Relaxed structures: amorphous As20Ge7Se58.4S14.6

A learned potential made each cell by melting and quenching, and set its density. DFT then relaxed only the atoms.

A cell of the glass (As16Ge6S12Se47), relaxed in r2SCAN-D3:
81
Lattice="13.5244 0 0 0 13.5244 0 0 0 13.5244" pbc="T T T"
Se 2.147 6.056 0.021
Se 5.056 3.828 0.236
Se 2.332 10.608 0.337
S 5.534 7.622 0.497
S 12.873 8.3 0.83
Se 7.547 0.976 0.868
Se 6.83 12.254 0.954
Ge 4.25 5.857 1.164
Se 9.833 0.83 1.351
Se 8.238 5.028 1.364
Ge 0.88 7.002 1.792
Se 12.188 3.876 2.103
As 8.942 9.395 2.055
S 10.814 10.673 2.057
Se 12.956 0.155 2.258
As 2.51 11.852 2.397
As 0.506 2.34 2.463
As 12.021 8.899 2.856
S 10.067 7.712 3.05
Se 4.336 10.437 3.132
Ge 5.932 12.187 3.161
Se 13.238 5.578 3.313
Se 2.333 7.944 3.318
As 7.59 5.841 3.582
Se 4.139 5.936 3.556
Se 0.912 10.786 3.85
Se 5.206 0.805 3.966
Se 5.985 4.207 4.064
As 13.306 12.831 4.499
Se 0.924 2.494 4.826
Se 9.564 5.072 4.837
Se 7.566 11.63 4.814
Se 7.113 9.338 4.863
S 10.893 1.688 4.964
As 8.897 2.794 5.158
Se 11.279 11.674 5.213
Se 3.72 0.08 5.654
As 12.366 3.043 5.953
Se 5.348 9.137 6.34
Se 13.03 7.424 6.361
S 1.497 8.205 6.851
Se 4.804 2.891 7.169
As 9.975 8.74 7.281
Se 12.079 11.825 7.424
S 4.778 12.723 7.394
Se 8.253 6.971 7.482
Se 8.794 2.904 7.565
Se 8.093 0.674 7.651
S 13.023 1.806 7.833
Ge 5.796 1.022 8.242
Se 6.174 4.552 8.178
Se 8.477 10.39 8.233
Se 11.453 0.403 8.336
As 6.786 8.694 8.272
Se 4.614 6.303 8.447
As 12.245 6.56 8.576
As 1.028 9.085 8.857
S 3.248 9.55 9.12
S 11.106 8.444 9.2
Se 0.615 6.888 9.911
Se 2.228 1.151 10.06
S 5.87 1.083 10.466
Se 6.256 9.35 10.528
Se 3.994 6.351 10.727
Se 2.913 3.236 10.762
Se 9.758 5.55 10.857
As 4.051 13.357 10.965
Se 9.466 1.863 11.15
As 4 8.735 11.1
Se 13.06 11.462 11.19
Se 7.476 5.654 11.361
S 12.486 3.586 11.618
Se 10.986 11.781 12.224
As 10.359 3.79 12.374
Se 1.297 12.266 12.513
Ge 10.771 0.599 12.636
Se 12.948 1.707 12.714
Se 3.946 0.612 13.234
As 2.93 2.835 13.171
Se 8.975 8.672 13.237
Ge 7.55 6.794 13.472

A cell of the glass (As16Ge5S12Se47), relaxed in r2SCAN-D3:
80
Lattice="13.4756 0 0 0 13.4756 0 0 0 13.4756" pbc="T T T"
Se 11.796 0.438 0.41
Se 10.681 2.535 0.441
Se 0.989 9.352 0.402
As 6.089 3.562 0.515
Se 0.599 1.028 0.575
S 10.897 8.512 0.922
Se 13.242 5.414 1.307
As 8.72 1.801 1.611
As 6.141 11.917 1.657
Se 4.304 2.539 1.818
S 7.807 3.837 2.009
Se 4.24 10.487 1.984
Ge 3.202 4.613 2.059
Se 1.603 13.287 2.279
Se 7.715 10.291 2.654
Se 0.988 4.082 2.799
Se 13.299 10.558 3.337
Se 4.449 6.144 3.443
Se 5.928 0.028 3.484
As 9.821 11.219 3.473
Se 10.276 5.077 4.108
Se 5.049 9.515 4.243
As 1.421 1 4.405
Se 9.923 2.767 4.397
Se 0.051 7.126 4.54
Se 9.973 9.072 4.661
S 2.946 8.97 4.808
Ge 12.327 9.12 4.94
Se 12.607 0.422 5.023
As 6.816 12 5.111
Se 9.215 12.766 5.22
Ge 0.226 11.825 5.299
As 7.684 2.657 5.473
Se 3.75 5.463 5.54
S 2.293 12.642 5.459
S 7.338 4.904 5.568
S 0.074 3.73 5.912
Se 10.449 5.821 6.32
Ge 12.808 5.799 6.345
Se 3.147 7.731 6.517
S 5.785 13.279 6.695
Se 13.013 10.285 6.94
As 6.145 5.296 7.42
Se 6.676 8.917 7.439
Se 8.87 2.133 7.516
Se 12.557 2.808 7.645
S 5.363 3.317 8.14
Se 3.374 10.386 8.213
S 0.154 6.468 8.313
Se 6.89 12.402 8.426
Se 8.631 8.924 8.754
Se 8.43 5.258 8.965
Se 10.583 13.122 9.047
Ge 7.151 2.343 9.108
As 0.839 3.057 9.294
As 12.989 13.328 9.32
As 5.437 9.826 9.367
Se 2.832 12.18 9.667
As 12.792 4.959 9.822
Se 6.222 0.406 10.098
Se 5.158 7.549 10.373
As 8.243 7.287 10.49
As 10.742 11.316 10.61
S 13.188 1.699 10.698
Se 7.99 3.787 10.79
Se 10.658 7.451 10.924
S 12.936 11.745 10.937
S 0.443 6.183 11.424
As 3.597 10.775 11.523
Se 1.938 8.978 11.803
Se 7.529 11.322 11.799
Se 5.473 8.31 12.605
Se 9.518 12.214 12.598
Se 7.669 9.081 12.725
As 1.004 4.595 12.888
Se 10.636 6.661 13.104
Se 7.095 1.555 13.183
Se 12.192 9.954 13.435
Se 3.484 12.144 13.371
Se 3.1 5.718 13.455

A cell of the glass (As16Ge6S11Se46), relaxed in r2SCAN-D3:
79
Lattice="13.4113 0 0 0 13.4113 0 0 0 13.4113" pbc="T T T"
Se 8.561 11.24 0.145
Se 9.061 6.22 0.211
Se 1.529 10.621 0.208
Ge 7.401 1.768 0.277
Se 5.354 9.322 0.302
Se 11.536 13.328 0.464
S 6.417 3.744 0.699
S 13.029 3.932 0.819
As 13.349 7.534 0.782
Se 1.209 5.458 0.935
Ge 7.163 10.066 1.634
Ge 9.587 12.742 1.669
Se 3.155 11.212 1.846
Se 8.263 1.149 2.387
Se 4.784 6.729 2.374
Se 8.34 8.355 2.714
As 12.952 3.572 3.054
Se 12.37 1.223 3.316
Se 6.051 11.392 3.293
Se 10.681 4.322 3.517
S 10.225 11.703 3.507
Se 2.242 0.872 3.578
Se 1.503 8.487 3.646
As 12.808 9.679 3.634
Se 2.123 11.94 3.827
Se 4.558 1.237 3.887
Ge 6.378 7.729 3.873
Se 3.825 5.339 4.01
Se 11.638 7.605 4.15
As 5.893 4.245 4.577
As 0.36 6.796 4.974
Se 5.692 9.749 4.975
Se 8.67 12.433 4.98
S 12.424 1.709 5.477
Se 7.035 6.196 5.535
Ge 10.809 3.301 5.643
S 12.821 10.462 5.789
As 10.622 10.086 6.22
As 4.373 1.454 6.278
Se 8.774 2.276 6.407
S 5.168 3.554 6.609
Se 6.151 13.238 6.706
Se 10.048 12.355 6.964
Se 0.699 7.915 7.082
Se 11.613 4.845 7.21
Se 2.204 6.155 7.69
Se 4.036 10.012 7.945
Se 8.157 3.879 8.026
Se 10.839 8.715 8.211
As 7.388 10.347 8.196
S 5.743 8.694 8.286
Se 1.42 1.422 8.489
Se 12.305 12.192 8.704
As 12.456 1.181 8.795
As 6.721 0.303 9.02
As 10.307 3.965 9.066
S 4.598 0.774 9.613
Se 9.216 9.667 9.623
Se 3.752 4.38 9.809
S 6.665 11.593 9.923
Se 9.687 6.027 10.1
As 2.072 6.115 10.058
Se 1.17 9.64 10.105
Se 3.335 10.571 10.136
Ge 1.941 2.902 10.268
Se 0.293 4.534 10.666
Se 13.24 11.386 10.756
Se 12.383 1.492 11.2
As 4.884 1.934 11.575
As 10.427 0.221 11.761
S 5.788 6.361 11.871
Se 6.524 8.388 11.872
Se 9.044 2.231 12.005
Se 12.245 7.416 12.013
As 10.835 5.462 12.15
Se 2.595 1.692 12.217
As 7.498 4.869 12.433
Se 5.732 0.215 13.041
S 1.828 8.457 13.367

A cell of the glass (As16Ge5S12Se47), relaxed in r2SCAN-D3:
80
Lattice="13.4756 0 0 0 13.4756 0 0 0 13.4756" pbc="T T T"
Se 5.939 4.058 0.289
As 11.78 0.595 0.518
Se 10.55 3.918 0.619
Se 1.474 7.827 0.584
As 13.379 9.599 0.635
Se 12.595 5.147 0.659
S 4.918 7.825 1.38
As 2.135 1.431 1.513
As 3.179 9.187 1.725
Se 9.971 13.075 1.838
Se 8.151 7.286 2.362
Se 3.217 3.334 2.49
As 8.809 1.559 2.584
Se 3.106 13.054 2.746
As 10.482 7.559 2.866
Ge 12.892 4.956 3.024
Se 13.399 9.825 3.108
Se 12.963 12.095 3.416
Se 6.955 0.29 3.461
S 1.243 6.212 3.466
S 6.088 10.206 3.548
Se 13.253 2.734 3.829
Se 10.894 5.557 4.152
Ge 7.059 8.255 4.241
Se 1.461 12.931 4.394
As 2.073 2.938 4.563
Se 10.328 9.252 4.568
Se 9.963 1.913 4.707
Se 6.272 2.141 4.697
S 3.688 8.287 4.822
Se 1.929 5.207 5.308
Se 5.391 6.953 5.39
Se 5.587 11.219 5.403
S 8.631 8.519 5.777
Se 3.548 10.007 6.088
As 8.177 2.372 6.217
Se 7.743 4.772 6.157
Se 8.513 11.825 6.918
Se 10.661 12.704 7.176
Se 13.296 0.876 7.545
As 12.897 3.29 7.646
Se 13.306 10.618 7.682
Se 2.115 0.911 7.862
Se 0.831 6.895 8.024
Se 10.693 3.124 8.224
S 3.518 4.536 8.214
As 10.249 5.941 8.234
Se 7.898 5.309 8.42
As 7.33 13.217 8.497
Se 9.86 8.51 8.676
Se 5.529 11.627 8.723
Se 4.171 7.852 9.046
Ge 0.684 8.966 9.143
As 11.463 11.367 9.059
As 2.577 6.143 9.577
Se 4.279 3.106 9.671
As 2.096 2.044 9.959
Se 0.327 3.526 10.028
Se 2.818 9.405 10.17
S 11.026 5.729 10.367
S 8.533 12.607 10.353
Se 12.44 13.202 10.39
Ge 10.966 7.961 10.612
Se 4.805 12.778 10.646
S 12.951 8.93 11.018
As 7.801 9.16 11.54
S 1.924 0.634 11.709
Ge 6.877 12.608 11.838
Se 7.187 2.778 12.202
S 6.975 7.154 12.278
Se 10.808 2.224 12.512
Se 11.705 12.188 12.461
As 4.777 7.468 12.605
Se 9.911 8.708 12.596
Se 4.136 5.115 12.731
Se 3.584 1.29 13.053
S 7.075 0.842 13.293
Se 7.055 10.725 13.282
Se 1.259 11.407 13.252
Se 3.553 10.719 13.388

A cell of the glass (As16Ge6S12Se47), relaxed in r2SCAN-D3:
81
Lattice="13.5244 0 0 0 13.5244 0 0 0 13.5244" pbc="T T T"
Se 5.759 5.908 0.066
Ge 6.58 10.124 0.117
As 1.07 12.573 0.095
Se 1.311 2.574 0.179
Se 12.547 3.134 0.167
Se 9.187 3.415 0.266
As 0.329 9.261 0.296
S 6.506 12.345 0.407
As 10.963 12.474 0.859
As 9.76 6.846 1.084
Se 4.375 7.532 1.111
Se 2.071 10.728 1.234
Se 1.179 6.049 1.472
Se 9.762 9.205 1.587
Se 12.278 0.4 1.997
Ge 1.725 3.829 2.149
Se 5.968 8.979 2.103
S 3.937 3.944 2.426
As 5.702 12.45 2.517
Se 6.427 1.244 2.712
Se 11.217 6.006 2.797
S 2.746 0.522 2.883
Se 7.296 5.799 3.313
Ge 4.325 1.996 3.443
Se 9.136 13.05 3.835
Se 7.389 11.416 3.914
Se 0.401 3.217 4.042
Ge 9.458 5.519 4.268
Se 10.955 11.731 4.414
Ge 1.779 1.394 4.725
Se 9.433 3.19 4.747
S 2.498 9.581 5.034
Se 13.387 7.481 5.058
Se 6.321 5.334 5.365
As 4.612 10.039 5.71
Se 3.773 2.222 5.755
As 2.133 7.484 5.838
Se 0.606 13.235 5.84
Se 7.404 3.216 6.008
S 9.756 6.724 6.13
S 4.271 12.255 6.055
As 10.172 11.072 6.613
Se 7.99 0.285 6.948
Se 12.509 10.49 7.112
As 2.336 12.196 7.234
As 12.637 7.908 7.34
S 12.346 4.814 7.46
As 10.029 4.937 7.541
Se 10.141 13.223 7.737
Se 4.494 9.006 7.933
Se 1.36 7.969 8.102
Se 6.699 8.427 8.206
Se 5.865 4.444 8.441
As 12.544 2.858 8.596
Se 2.84 0.501 8.737
Se 6.409 0.487 8.68
S 3.754 4.333 9.045
Se 7.675 10.34 9.337
Se 9.698 6.382 9.441
S 10.513 2.795 9.606
As 12.137 10.88 9.574
As 6.978 2.623 9.689
Se 1.172 13.346 10.232
Se 0.666 3.353 10.293
Se 12.392 8.8 10.286
Se 5.882 11.233 10.5
As 10.647 4.707 10.924
Se 0.696 5.631 11.006
As 3.942 4.322 11.301
Se 5.373 2.362 11.431
S 5.389 6.074 11.439
S 2.343 12.196 11.76
Se 1.334 8.522 11.891
Se 5.095 9.52 11.916
S 8.667 4.58 11.984
Se 10.342 0.098 12.281
Se 12.576 11.293 12.796
Se 11.511 7.029 12.949
Se 8.839 9.588 12.985
Se 8.543 1.227 13.221
Ge 13.234 5.37 13.202

A cell of the glass (As16Ge6S11Se47), relaxed in r2SCAN-D3:
80
Lattice="13.4719 0 0 0 13.4719 0 0 0 13.4719" pbc="T T T"
Se 11.804 12.238 0.097
S 3.582 4.142 0.506
S 5.259 10.291 0.492
Se 8.681 4.246 0.947
As 13.449 6.963 0.873
As 13.38 10.753 1.012
Se 2.311 7.546 1.115
Se 9.075 0.414 1.216
Se 3.765 2.185 1.524
S 7.673 8.342 1.741
Se 6.088 1.764 1.798
As 11.364 0.599 1.986
As 9.336 11.638 2.148
Ge 2.969 5.513 2.179
As 10.499 4.608 2.484
Ge 6.253 9.909 2.481
As 2.916 10.628 2.876
Se 12.486 7.771 2.965
Se 1.075 4.446 3.184
Se 3.76 12.862 3.385
S 4.635 5.833 3.564
Se 7.392 11.634 3.576
Se 10.475 2.66 3.78
Se 10.953 12.465 3.764
As 6.555 2.981 3.865
Se 9.151 5.993 4.042
Se 4.594 9.313 4.03
Ge 0.23 6.318 4.37
Se 1.209 10.733 4.589
Se 4.387 2.392 4.805
Se 0.335 0.856 5.107
Ge 2.159 12.825 5.119
Se 8.108 1.524 5.186
Se 1.957 7.576 5.41
As 3.477 5.731 5.695
Se 10.958 9.366 5.772
As 8.666 8.577 5.852
As 9.905 5.023 6.039
Se 12.462 5.239 6.116
Se 6.528 0.288 6.495
Se 1.214 2.535 6.587
Se 5.185 7.031 6.907
Se 6.672 4.144 7.039
Se 5.052 2.581 7.074
Se 3.25 13 7.204
Se 8.986 6.757 7.443
S 4.43 9.092 7.367
Se 8.054 10.119 7.656
Ge 10.4 10.156 7.938
As 0.287 6.536 8.124
As 1.418 0.798 8.24
Se 2.017 5.026 8.328
As 7.926 0.111 8.488
Se 0.776 10.442 8.508
S 11.36 12.08 8.544
S 4.025 9.221 9.357
Se 7.553 2.23 9.605
Se 6.122 12.446 9.636
Se 1.891 8.725 9.688
S 2.636 1.906 9.781
Se 11.131 8.902 9.808
Se 12.284 5.823 9.883
Se 13.172 3.606 10.04
As 12.511 10.887 10.117
Se 6.434 6.458 10.646
Se 8.568 5.266 10.978
Se 3.017 0.181 11.109
Se 11.486 2.443 11.091
Se 7.776 9.344 11.319
S 8.307 1.176 11.399
As 6.808 12.937 11.865
As 0.766 13.334 12.034
Se 8.632 11.324 12.241
S 5.625 6.692 12.643
Se 9.302 6.076 12.984
Se 12.676 8.858 13.099
Se 0.741 1.95 13.316
S 12.089 2.517 13.279
Ge 6.615 8.635 13.252
Se 1.862 11.673 13.355
